Relaxed structures from a DFT study of a free-standing (001) film of 6 cation layers cut from non-polar orthorhombic (Pbcn) ZrO2; indexed on a 5.0 × 5.6 × 5.2 Å cell, with 2 H2O taken up on each face per 28 Å² cell

They can include metastable forms, forms that only their symmetry keeps from distorting, and reference structures, such as a clean host or a free molecule. Many lattices were held, and may come from another functional. Learned potentials proposed many of the starting structures, and made any amorphous part.

A film (8 H, 28 O and 12 Zr atoms), relaxed in r2SCAN+rVV10:
48
Lattice="5.0287 0 0 0 5.615 0 0 0 30.7" pbc="T T F"
H 1.229 1.248 6.984
H 1.29 4.057 6.982
O 1.172 2.064 7.501
O 1.346 4.872 7.5
H 2.618 2.648 7.678
H 4.928 5.455 7.677
O 4.142 0.339 8.069
O 3.404 3.146 8.069
Zr 4.879 2.141 9.093
Zr 2.667 4.949 9.093
O 1.277 0.617 10.028
O 1.24 3.425 10.028
O 3.77 1.022 10.511
O 3.776 3.829 10.511
Zr 2.331 2.25 11.433
Zr 0.186 5.058 11.433
O 1.024 1.153 12.536
O 1.494 3.961 12.535
O 3.547 2.493 13.084
O 4 5.301 13.083
Zr 4.834 1.375 14.192
Zr 2.713 4.183 14.192
O 1.25 2.635 15.1
O 1.268 5.443 15.1
O 3.765 0.172 15.6
O 3.782 2.98 15.6
Zr 2.319 1.432 16.508
Zr 0.198 4.239 16.508
O 1.033 0.314 17.616
O 1.485 3.122 17.616
O 3.538 1.654 18.164
O 4.008 4.462 18.164
Zr 4.845 0.557 19.267
Zr 2.701 3.365 19.267
O 1.256 1.785 20.189
O 1.261 4.593 20.189
O 3.791 2.19 20.672
O 3.754 4.998 20.671
Zr 2.364 0.666 21.607
Zr 0.152 3.474 21.607
O 1.627 2.469 22.63
O 0.889 5.276 22.631
H 0.104 0.16 23.023
H 2.413 2.967 23.022
O 3.685 0.743 23.199
O 3.86 3.552 23.199
H 3.741 1.558 23.718
H 3.803 4.367 23.716

A film (8 H, 28 O and 12 Zr atoms), relaxed in r2SCAN+rVV10:
48
Lattice="5.0287 0 0 0 5.615 0 0 0 31.2" pbc="T T F"
H 0.595 2.051 7.014
H 1.92 4.858 7.015
O 0.945 1.868 7.888
O 1.569 4.676 7.888
H 2.831 0.497 8.198
H 4.712 3.305 8.196
O 3.526 1.166 8.307
O 4.016 3.974 8.306
Zr 0.168 0.151 9.138
Zr 2.346 2.959 9.138
O 1.473 1.265 10.243
O 1.041 4.072 10.242
O 3.544 2.707 10.796
O 3.998 5.515 10.797
Zr 2.704 1.022 11.897
Zr 4.838 3.83 11.897
O 1.249 2.572 12.809
O 1.265 5.38 12.809
O 3.779 2.218 13.308
O 3.763 5.026 13.308
Zr 0.198 0.967 14.218
Zr 2.315 3.775 14.218
O 1.492 2.078 15.326
O 1.021 4.885 15.325
O 4.006 0.751 15.873
O 3.537 3.558 15.873
Zr 2.713 1.862 16.981
Zr 4.829 4.669 16.981
O 1.264 0.612 17.891
O 1.249 3.419 17.891
O 3.763 0.259 18.39
O 3.779 3.066 18.39
Zr 0.19 1.81 19.302
Zr 2.324 4.617 19.303
O 1.029 0.123 20.402
O 1.484 2.931 20.403
O 3.988 1.567 20.957
O 3.555 4.374 20.957
Zr 2.682 2.68 22.062
Zr 4.86 5.488 22.062
O 1.012 1.665 22.893
O 1.502 4.472 22.892
H 0.317 2.333 23.004
H 2.198 5.141 23.002
O 3.459 0.963 23.311
O 4.083 3.771 23.311
H 3.108 0.778 24.184
H 4.431 3.587 24.186

A film (8 H, 28 O and 12 Zr atoms), relaxed in r2SCAN+rVV10:
48
Lattice="5.0287 0 0 0 5.615 0 0 0 31.2" pbc="T T F"
H 1.335 0.067 6.994
H 1.181 2.875 6.994
O 1.325 0.856 7.549
O 1.19 3.664 7.549
H 2.802 1.62 7.812
H 4.742 4.428 7.812
O 3.499 2.197 8.229
O 4.044 5.005 8.227
Zr 0.023 1.149 9.124
Zr 2.492 3.957 9.124
O 1.323 2.375 10.105
O 1.192 5.182 10.104
O 3.882 0.545 10.746
O 3.663 3.352 10.745
Zr 2.51 1.716 11.703
Zr 0.006 4.523 11.703
O 1.152 0.548 12.683
O 1.365 3.356 12.683
O 3.653 2.279 13.336
O 3.892 5.087 13.336
Zr 5.025 1.123 14.308
Zr 2.52 3.93 14.308
O 1.354 2.303 15.275
O 1.162 5.11 15.275
O 3.87 0.504 15.924
O 3.677 3.311 15.923
Zr 2.511 1.684 16.89
Zr 0.006 4.491 16.891
O 1.14 0.526 17.863
O 1.379 3.334 17.863
O 3.667 2.258 18.516
O 3.88 5.066 18.517
Zr 5.026 1.091 19.496
Zr 2.521 3.898 19.496
O 1.37 2.262 20.454
O 1.15 5.069 20.453
O 3.841 0.434 21.095
O 3.709 3.241 21.095
Zr 2.54 1.658 22.076
Zr 5.008 4.467 22.075
O 0.988 0.611 22.973
O 1.532 3.419 22.971
H 0.29 1.187 23.388
H 2.23 3.995 23.387
O 3.706 4.76 23.65
O 3.842 1.952 23.651
H 3.851 2.742 24.206
H 3.697 5.549 24.206
